Relaxed crystal structures

Ni16GeP5 (P-1), relaxed in r2SCAN:
{"group": "P-1", "cell": {"a": 6.52, "b": 6.643, "c": 6.701, "alpha": 98.9, "beta": 102.55, "gamma": 119.28}, "sites": [["Ni", "2i", 0.0086, 0.6996, 0.1679], ["Ni", "2i", 0.0383, 0.699, 0.8018], ["Ni", "2i", 0.1724, 0.1282, 0.4048], ["Ni", "2i", 0.2071, 0.5132, 0.6003], ["Ni", "2i", 0.2804, 0.1341, 0.8018], ["Ni", "2i", 0.3934, 0.4212, 0.1482], ["Ni", "2i", 0.4124, 0.7706, 0.3898], ["Ni", "2i", 0.4352, 0.0506, 0.1613], ["Ge", "1a", 0, 0, 0], ["P", "1h", 0.5, 0.5, 0.5], ["P", "2i", 0.1713, 0.8337, 0.5316], ["P", "2i", 0.3305, 0.6691, 0.9953]]}

NiPdP (P-62m), relaxed in r2SCAN:
{"group": "P-62m", "cell": {"a": 5.978, "c": 3.628}, "sites": [["Ni", "3f", 0.2535, 0, 0], ["Pd", "3g", 0.5945, 0, 0.5], ["P", "1b", 0, 0, 0.5], ["P", "2c", "1/3", "2/3", 0]]}

SmNi2P2 (I4/mmm), relaxed in r2SCAN:
{"group": "I4/mmm", "cell": {"a": 3.911, "c": 9.395}, "sites": [["Sm", "2a", 0, 0, 0], ["Ni", "4d", 0, 0.5, 0.25], ["P", "4e", 0, 0, 0.3728]]}

LiNi2P2 (I4/mmm), relaxed in r2SCAN:
{"group": "I4/mmm", "cell": {"a": 3.734, "c": 9.143}, "sites": [["Li", "2a", 0, 0, 0], ["Ni", "4d", 0, 0.5, 0.25], ["P", "4e", 0, 0, 0.3817]]}

Ni2PdP (Cmcm), relaxed in r2SCAN:
{"group": "Cmcm", "cell": {"a": 3.459, "b": 8.435, "c": 6.486}, "sites": [["Ni", "8f", 0, 0.1478, 0.0543], ["Pd", "4c", 0, 0.4465, 0.25], ["P", "4c", 0, 0.7302, 0.25]]}

Pr2Ni3P4 (P-4m2), relaxed in r2SCAN:
{"group": "P-4m2", "cell": {"a": 3.975, "c": 9.269}, "sites": [["Pr", "2g", 0, 0.5, 0.2633], ["Ni", "1a", 0, 0, 0], ["Ni", "1b", 0.5, 0.5, 0], ["Ni", "1c", 0.5, 0.5, 0.5], ["P", "2g", 0, 0.5, 0.6215], ["P", "2g", 0, 0.5, 0.8784]]}
